Relaxed structures: amorphous Ta62Y38 oxide

A learned potential made each cell by melting and quenching, and DFT then relaxed it at 0 K.

A cell of the glass, with its volume free (O68Ta20Y12), relaxed in r2SCAN+rVV10:
100
Lattice="11.1067 0 0 0 11.1067 0 0 0 11.1067" pbc="T T T"
Ta 4.442 6.009 0.108
O 1.898 10.366 0.221
Y 7.843 7.152 0.27
O 4.76 9.978 0.321
O 3.574 1.495 0.407
O 5.61 2.602 0.358
O 9.316 0.955 0.497
O 8.056 3.313 0.756
O 6.292 5.383 0.803
Y 1.555 4.532 1.029
Ta 1.895 1.034 1.248
O 9.771 6.546 1.194
O 4.071 7.493 1.279
O 10.143 9.249 1.289
O 10.547 3.795 1.522
O 3.878 4.799 1.517
Ta 0.037 7.61 1.633
Ta 3.644 9.344 1.796
Ta 9.677 10.973 1.892
O 7.037 7.776 2.107
O 0.244 0.817 2.239
O 2.177 2.688 2.241
Y 4.461 2.767 2.244
O 1.261 6.138 2.397
Ta 8.838 3.715 2.457
O 2.999 0.004 2.561
O 2.004 8.603 2.572
O 8.087 10.901 2.804
O 8.134 5.258 3.023
Y 5.73 6.185 3.021
O 4.874 9.404 3.161
O 10.956 7.774 3.643
O 7.522 2.698 3.714
Y 7.225 9.143 3.72
O 9.926 2.739 3.843
O 5.299 4.192 3.881
O 3.656 6.774 3.984
Ta 1.898 7.134 4.032
O 10.498 10.46 4.038
O 4.881 1.656 4.134
Y 0.531 1.292 4.408
O 6.233 7.355 4.825
Y 4.018 10.823 4.776
O 1.286 5.69 5.194
O 8.823 8.453 5.184
Ta 10.566 9.024 5.18
Ta 8.604 2.63 5.31
Ta 5.595 3.018 5.303
O 2.185 0.459 5.492
O 1.146 2.946 5.603
O 1.455 8.326 5.636
O 6.264 9.987 5.64
O 9.826 1.246 5.946
O 7.07 1.511 6.006
O 7.211 3.954 6.078
O 9.726 4.033 6.097
O 4.018 9.052 6.237
O 4.246 3.617 6.421
Ta 0.514 4.52 6.398
Ta 5.78 7.9 6.52
O 4.686 0.914 6.738
O 10.333 9.808 6.918
Y 2.643 1.949 7.129
O 4.398 6.776 7.131
Ta 6.334 0.082 7.164
O 7.357 7.085 7.375
Ta 2.752 8.371 7.522
Y 8.425 5.191 7.561
O 10.598 5.76 7.659
Ta 9.999 0.703 7.848
O 1.655 4.062 7.799
O 6.324 9.258 7.925
O 8.159 11.074 7.869
O 0.794 1.094 7.992
Y 3.589 5.003 8.203
O 1.864 6.783 8.194
Y 8.685 8.888 8.305
O 1.529 9.508 8.338
O 9.489 2.345 8.532
O 3.951 8.747 8.938
O 3.734 2.93 9.011
O 5.671 0.11 9.147
O 3.074 0.534 9.111
O 6.357 2.597 9.144
Ta 0.3 6.436 9.423
O 10.457 10.684 9.396
O 9.729 7.332 9.481
O 5.312 5.03 9.641
Ta 1.326 11.006 9.56
O 8.259 4.736 9.696
Ta 4.671 1.65 9.907
Ta 5.623 9.254 9.887
O 0.192 4.78 10.233
O 7.527 9.114 10.224
O 2.839 5.573 10.339
O 5.669 7.429 10.413
Ta 6.705 3.918 10.466
Y 9.965 2.895 10.626
O 0.918 1.622 10.756
O 0.904 7.428 10.999

A cell of the glass, with its volume free (O68Ta20Y12), relaxed in r2SCAN+rVV10:
100
Lattice="10.8911 0 0 0 10.8911 0 0 0 10.8911" pbc="T T T"
O 9.438 8.55 0.008
O 5.77 9.5 0.066
O 7.82 0.725 0.169
Y 3.913 3.265 0.638
O 1.131 9.651 0.558
O 9.819 6.048 0.724
Ta 0.132 7.836 0.745
O 1.778 6.846 0.836
Y 3.562 9.767 0.785
O 3.83 5.508 0.959
Y 7.73 9.501 0.955
Ta 7.233 2.17 1.052
O 8.55 3.564 1.103
Y 10.811 3.684 1.348
Ta 7.935 5.594 1.523
O 0.163 1.517 1.618
O 5.312 1.694 1.806
O 7.613 7.379 2.014
Ta 0.437 10.696 2.074
O 6.35 4.635 2.259
O 2.376 0.202 2.408
Ta 2.823 6.197 2.354
O 3.32 8.212 2.416
O 0.132 8.449 2.51
O 9.361 10.37 2.463
O 1.096 5.266 2.72
O 6.784 10.372 2.808
O 7.579 1.716 2.927
O 3.523 4.073 2.916
O 8.736 5.258 3.206
O 4.612 6.444 3.384
Ta 5.587 1.014 3.614
O 10.423 3.408 3.585
O 4.398 10.297 3.601
Ta 5.108 4.577 3.799
Ta 8.284 10.744 4.036
O 0.641 10.647 4.066
Ta 4.272 8.275 4.207
O 5.903 2.926 4.326
Y 8.237 3.313 4.303
Y 7.974 7.158 4.337
O 6.059 8.366 4.286
Ta 2.595 0.205 4.375
Ta 0.041 5.021 4.404
O 2.367 6.912 4.435
O 10.188 6.782 4.464
O 3.933 1.617 4.556
Y 0.608 8.441 4.715
O 9.298 1.23 4.781
O 6.655 5.411 4.993
O 6.677 0.481 5.161
O 8.693 9.246 5.163
O 2.807 9.393 5.204
O 1.493 4.632 5.53
O 4.125 4.933 5.563
O 1.828 1.307 5.786
O 9.475 4.616 5.801
O 4.394 7.277 6.053
O 7.766 2.757 6.341
Y 10.636 0.784 6.422
Ta 2.573 6.293 6.391
Y 3.169 3.04 6.489
O 7.223 7.459 6.483
O 0.335 9.622 6.527
O 0.806 7.093 6.56
Ta 5.829 6.018 6.681
Y 6.621 1.178 7.367
O 5.529 4.262 7.44
Ta 7.997 9.051 7.363
O 8.566 10.868 7.389
Ta 8.822 3.865 7.455
O 10.314 2.629 7.597
O 4.344 1.472 7.652
O 6.177 9.779 7.693
O 2.473 4.993 7.794
O 2.671 7.677 7.905
O 9.665 8.252 7.938
O 7.649 5.428 7.954
Ta 0.894 8.515 8
O 1.934 2.291 8.316
O 5.367 6.72 8.508
O 1.551 10.279 8.63
O 10.2 4.914 8.664
Ta 3.004 0.678 8.838
O 7.514 3.002 8.788
Ta 0.608 3.507 9.101
O 4.118 10.079 9.078
O 7.416 8.324 9.172
Ta 6.23 4.433 9.298
Ta 5.407 8.637 9.282
Y 9.057 6.716 9.435
O 0.566 7.464 9.617
O 4.37 4.407 9.675
Y 2.918 6.141 9.813
O 10.487 2.63 10.26
O 3.939 7.968 10.37
O 7.233 5.615 10.533
O 3.22 1.187 10.614
O 1.664 4.181 10.589
O 6.024 3.089 10.764

A cell of the glass, with its volume free (O68Ta20Y12), relaxed in r2SCAN+rVV10:
100
Lattice="11.1025 0 0 0 11.1025 0 0 0 11.1025" pbc="T T T"
Ta 10.818 2.217 0.009
O 0.53 4.226 0.003
Y 7.794 4.669 0.306
O 3.857 2.507 0.481
Y 1.628 8.95 0.718
O 4.54 0.17 0.919
Ta 5.789 1.903 0.94
O 5.922 6.348 0.971
Y 8.747 10.195 1.124
Ta 2.733 1.01 1.179
O 9.845 1.091 1.229
O 1.229 2.223 1.434
O 7.109 2.935 1.794
O 10.708 9.249 1.905
O 6.934 0.319 1.991
O 8.156 5.779 2.206
O 9.853 3.91 2.539
O 2.796 8.436 2.497
Ta 6.595 6.886 2.638
O 7.074 8.693 2.641
O 2.393 11.068 2.676
O 4.531 1.885 2.77
O 2.932 4.233 3.033
Y 8.727 1.907 3.078
Y 0.846 3.566 3.173
O 8.818 10.367 3.43
Ta 10.242 8.935 3.723
Ta 6.662 10.464 3.671
O 5.052 6.9 3.788
O 9.652 7.215 3.806
Ta 9.112 5.171 3.917
Ta 2.856 9.575 3.925
O 4.821 10.045 3.887
Ta 3.914 3.054 4.065
O 10.754 1.66 4.211
O 0.933 8.805 4.246
O 6.934 1.084 4.363
O 5.475 4.101 4.396
O 7.293 6.033 4.367
O 8.307 3.544 4.552
O 11.092 4.984 4.577
O 2.085 2.532 4.793
O 1.727 10.965 5.179
Ta 5.527 5.856 5.358
O 7.116 9.784 5.595
Ta 0.763 1.419 5.674
O 3.095 8.792 5.675
O 10.008 9.604 5.665
O 4.46 2.322 5.869
Y 6.801 2.6 5.85
O 9.236 5.484 5.982
O 3.794 5.938 6.06
Ta 11.035 4.767 6.55
O 6.294 7.122 6.557
Y 1.01 9.274 6.552
O 8.393 1.078 6.703
O 10.842 2.924 6.659
Ta 8.538 10.283 6.709
O 4.879 10.981 6.726
O 1.786 4.582 6.829
Y 4.981 8.862 6.798
O 6.162 4.604 6.926
O 0.971 7.097 6.89
O 11.063 0.264 7.205
O 2.208 1.262 7.447
Ta 4.17 1.35 7.534
Ta 2.518 6.295 7.507
Y 8.06 6.108 7.649
O 8.595 8.417 7.652
O 6.139 2.073 8.009
O 3.735 7.568 8.227
O 10.408 5.443 8.31
O 3.933 3.076 8.577
O 8.061 10.621 8.614
O 1.461 9.792 8.73
Ta 5.732 3.924 8.763
Ta 1.018 0.469 8.852
O 7.658 4.226 8.917
O 5.794 9.202 8.873
Y 8.143 1.684 9.061
O 1.924 5.618 9.206
O 4.128 0.362 9.258
O 4.628 5.252 9.547
O 7.193 6.999 9.53
Ta 7.892 8.807 9.472
O 10.371 0.859 9.716
O 1.348 2.196 9.831
Y 5.064 7.272 10.124
Y 2.752 3.868 10.223
Ta 11.082 5.79 10.159
Ta 5.167 10.347 10.387
O 9.393 9.016 10.486
O 6.582 0.84 10.59
O 9.235 3.052 10.608
O 6.074 3.296 10.627
O 9.401 5.983 10.798
O 0.82 7.249 10.916
O 3.914 9.007 10.892
O 1.755 11.095 11.037
O 6.839 9.4 11.072

A cell of the glass, with its volume free (O68Ta20Y12), relaxed in r2SCAN+rVV10:
100
Lattice="11.0876 0 0 0 11.0876 0 0 0 11.0876" pbc="T T T"
O 0.516 2.284 0.265
Y 9.482 3.004 0.308
O 3.81 8.591 0.293
O 10.061 10.713 0.344
O 7.489 6.66 0.404
O 3.532 3.005 0.729
O 10.329 7.797 0.712
O 1.923 0.367 0.801
O 6.866 10.518 0.857
O 3.932 5.93 1.172
Ta 9.131 6.297 1.155
Ta 2.649 7.303 1.271
Ta 2.022 2.334 1.554
Ta 4.91 4.322 1.848
O 1.429 9.062 1.8
O 4.58 10.567 1.755
O 8.959 4.602 1.882
O 5.887 2.673 1.984
O 8.767 2.012 2.059
Y 10.359 9.37 2.339
Ta 2.751 10.345 2.356
O 1.082 3.671 2.474
O 1.576 6.367 2.574
O 2.801 1.265 2.927
O 6.078 5.29 2.945
O 9.287 7.307 2.891
O 3.497 8.298 2.862
O 8.599 10.474 2.878
O 0.076 0.361 2.999
Y 6.471 10.956 3.02
O 3.554 4.055 3.169
Ta 9.53 1.066 3.544
Y 7.731 3.603 3.476
Ta 1.902 4.824 3.934
Y 5.099 7.039 4.115
O 7.375 1.475 4.238
O 2.387 10.255 4.206
O 6.009 9.147 4.301
O 9.842 2.739 4.428
O 8.545 5.403 4.522
Y 1.985 8.035 4.628
O 10.85 8.71 4.586
O 4.997 0.54 4.721
O 3.093 6.084 4.718
Ta 9.737 6.792 4.72
O 0.363 5.936 4.854
O 9.438 0.041 5.222
Y 2.797 1.272 5.169
O 1.713 3.376 5.176
O 6.793 3.534 5.586
O 3.898 8.38 5.722
Ta 6.251 1.692 5.827
Ta 5.22 9.831 5.922
O 5.71 6.352 5.997
Ta 10.864 10.227 5.96
O 8.742 7.474 6.137
O 4.407 2.484 6.233
O 0.874 0.733 6.288
Y 10.927 3.001 6.346
O 6.728 11.035 6.458
Y 7.501 5.391 6.562
O 1.448 9.164 6.686
O 3.68 10.888 6.819
O 9.66 4.849 6.898
O 9.11 1.98 6.981
O 5.94 8.754 7.283
O 10.012 9.674 7.425
O 3.414 5.059 7.617
Y 4.324 7.091 7.556
Ta 4.575 3.666 7.77
O 6.472 2.156 7.884
Y 8.06 8.737 7.934
Ta 2.367 10.173 8.012
O 6.098 4.724 8.301
Ta 8.246 1.831 8.547
O 0.317 3.859 8.526
O 10.874 6.865 8.599
Ta 10.079 5.052 8.72
O 8.037 6.372 8.701
O 3.406 8.884 8.696
O 8.07 10.962 8.731
O 1.853 0.724 9.011
O 4.104 2.79 9.254
O 8.647 3.656 9.303
O 10.157 1.345 9.471
O 5.251 6.929 9.622
O 0.833 9.694 9.59
Ta 6.592 5.8 9.903
O 9.252 8.895 9.867
Ta 11.069 8.056 10.016
O 6.777 9.19 9.986
O 4.698 0.127 10.11
Ta 0.521 0.555 10.34
O 7.763 1.484 10.596
Ta 8.276 10.517 10.576
Y 5.459 2.084 10.815
O 9.989 5.369 10.763
O 1.53 7.215 10.792
Ta 5.232 9.748 11.003
O 5.941 4.365 11.065

A cell of the glass, with its volume free (O67Ta19Y13), relaxed in r2SCAN+rVV10:
99
Lattice="11.1357 0 0 0 11.1357 0 0 0 11.1357" pbc="T T T"
O 10.963 5.12 0.001
Ta 0.574 0.309 0.332
Ta 8.336 8.665 0.328
Y 8.72 5.551 0.615
O 3.843 9.03 0.741
O 0.978 9.562 0.665
O 0.912 2.244 0.825
Ta 4.352 0.011 0.888
O 2.479 0.411 1.004
O 9.705 7.565 1.038
O 4.731 6.505 1.313
O 9.422 3.421 1.351
O 4.676 1.658 1.647
O 3.134 4.583 1.567
O 7.184 6.941 1.688
Ta 5.569 8.206 1.692
O 1.666 7.404 1.781
O 10.581 0.023 1.867
O 8.169 9.709 1.875
O 5.452 10.23 2.19
Y 2.736 2.59 2.275
Ta 3.04 6.342 2.406
Y 10.988 8.555 2.389
O 9.011 5.557 2.874
O 4.085 7.878 3.241
O 8.604 1.324 3.473
O 6.496 8.307 3.461
Ta 10.13 0.267 3.743
O 1.101 3.311 3.704
Ta 7.466 6.346 3.711
O 0.877 10.206 3.677
Y 7.072 10.655 3.687
Y 9.245 3.565 3.768
O 2.321 5.779 4.014
O 7.197 4.439 4.205
O 11.044 7.382 4.159
O 3.739 3.316 4.325
O 9.205 10.002 4.553
O 5.668 6.384 4.84
O 5.89 1.164 4.87
O 4.158 10.062 4.923
O 10.937 1.348 4.961
Ta 5.135 8.257 5.025
Ta 2.165 10.062 5.001
Ta 2.12 4.053 5.073
O 8.392 7.094 5.06
O 2.326 8.192 5.246
O 2.666 0.844 5.304
O 6.578 9.366 5.586
Y 5.553 4.124 5.673
Ta 0.79 7.01 5.708
O 0.662 5.179 5.919
Ta 4.5 0.815 5.988
O 9.484 3.639 5.967
O 3.56 5.192 6.148
Y 8.575 8.699 6.517
O 1.212 10.261 6.568
O 1.856 3.1 6.771
O 10.665 7.762 6.89
O 4.532 8.023 6.864
Y 0.626 1.231 6.967
O 4.462 2.445 7.061
O 7.092 2.904 7.457
O 5.7 5.42 7.496
O 5.113 11.013 7.504
Ta 3.877 6.323 7.614
O 1.995 6.998 7.615
Ta 8.807 3.535 7.671
O 9.807 10.207 7.717
O 8.338 5.428 7.864
O 9.857 1.781 7.961
O 7.053 8.129 8.117
Y 0.672 9.09 8.342
O 2.441 1.086 8.357
Ta 2.742 2.866 8.589
Y 5.765 1.636 8.833
O 3.136 4.919 8.789
Ta 6.97 6.314 8.858
Y 5.173 9.216 8.978
O 7.58 0.506 9.128
Ta 9.383 0.254 9.159
O 4.942 6.917 9.292
Y 1.068 5.702 9.408
O 2.856 9.098 9.376
O 1.122 3.338 9.497
O 9.378 3.707 9.594
O 0.448 10.986 9.586
O 4.203 2.863 9.868
O 0.588 7.742 9.995
O 8.245 7.069 10.169
O 5.035 0.03 10.299
O 6.639 5.057 10.332
O 9.264 9.838 10.378
O 10.041 1.314 10.729
Y 4.459 5.041 10.726
O 2.668 6.445 10.769
Ta 2.212 8.277 10.952
Ta 10.6 3.252 11.052
O 6.345 8.751 11.105

A cell of the glass, with its volume free (O68Ta20Y12), relaxed in r2SCAN+rVV10:
100
Lattice="11.213 0 0 0 11.213 0 0 0 11.213" pbc="T T T"
Ta 7.378 11.105 0.111
Y 10.102 9.154 0.317
O 7.642 9.283 0.397
O 3.042 9.466 0.394
O 9.283 0.07 0.461
Ta 7.265 3.579 0.543
O 9.356 7.085 0.593
O 0.305 2.123 0.727
Y 4.627 1.86 0.891
Y 6.953 7.256 0.914
Y 1.687 0.293 1.039
O 2.688 6.414 0.97
O 2.728 3.617 1.228
Ta 0.836 3.801 1.179
O 6.854 1.173 1.439
Ta 1.963 8.106 1.453
O 5.42 3.824 1.572
O 10.314 4.921 1.574
O 0.571 9.766 1.671
Ta 4.04 5.188 1.813
O 5.242 6.572 1.911
O 8 3.479 2.225
O 0.46 7.201 2.206
O 3.599 0.553 2.287
Ta 9.944 6.547 2.512
O 9.545 8.675 2.728
O 3.051 8.419 2.875
O 8.039 6.846 3.006
O 0.75 3.744 3.139
O 10.136 1.536 3.171
O 1.285 0.752 3.258
Y 8.033 1.626 3.318
O 6.15 8.831 3.468
Y 10.647 10.501 3.504
O 3.562 5.093 3.587
Ta 7.897 8.699 3.942
O 8.336 10.556 3.91
Ta 3.088 0.819 4.098
O 4.752 1.813 4.324
Ta 0.274 2.346 4.288
O 10.626 6.427 4.44
O 0.882 9.102 4.417
Y 4.192 8.437 4.604
O 2.114 2.294 5.048
O 3.425 10.477 4.986
O 7.425 2.503 5.199
O 11.006 0.619 5.358
O 10.265 3.337 5.399
O 2.37 7.122 5.493
Ta 0.58 7.711 5.51
Y 3.218 5.015 5.723
O 7.797 7.936 5.734
O 5.26 6.721 5.81
Ta 5.819 2.077 5.873
O 10.157 9.283 5.954
O 6.052 0.084 6.073
O 8.168 5.181 6.171
O 4.96 3.702 6.432
O 0.95 4.895 6.436
Ta 10.227 4.955 6.428
Ta 6.888 6.396 6.714
O 10.313 6.95 6.837
Ta 0.15 10.795 6.84
O 1.058 8.926 7.224
O 1.74 0.438 7.283
O 8.093 10.013 7.435
Ta 9.193 8.474 7.499
O 6.085 1.771 7.859
Ta 6.617 11.053 7.874
O 10.215 0.225 8.055
O 3.344 5.414 8.069
O 10.11 4.529 8.216
O 7.871 7.282 8.167
O 5.933 5.7 8.324
O 3.04 2.663 8.516
O 5.505 9.752 8.5
Y 1.379 4.287 8.622
Y 4.999 3.476 8.741
O 0.805 6.466 8.768
O 0.573 2.312 9.035
Ta 1.174 8.157 9.048
Ta 2.059 1.061 9.128
O 10.252 8.713 9.063
O 3.094 10.524 9.081
O 3.115 7.924 9.203
Ta 4.432 6.403 9.338
O 7.69 0.407 9.53
Y 10.099 1.383 10.009
Ta 4.268 9.572 10.158
O 0.733 11.208 10.21
O 5.314 7.833 10.413
O 6.029 2.659 10.531
Y 9.688 5.269 10.463
O 4.354 5.065 10.55
O 8.877 3.176 10.724
O 0.577 4.641 10.687
O 3.014 1.333 10.793
O 0.822 8.2 10.886
O 5.386 10.873 11.011
O 7.431 5.346 11.142
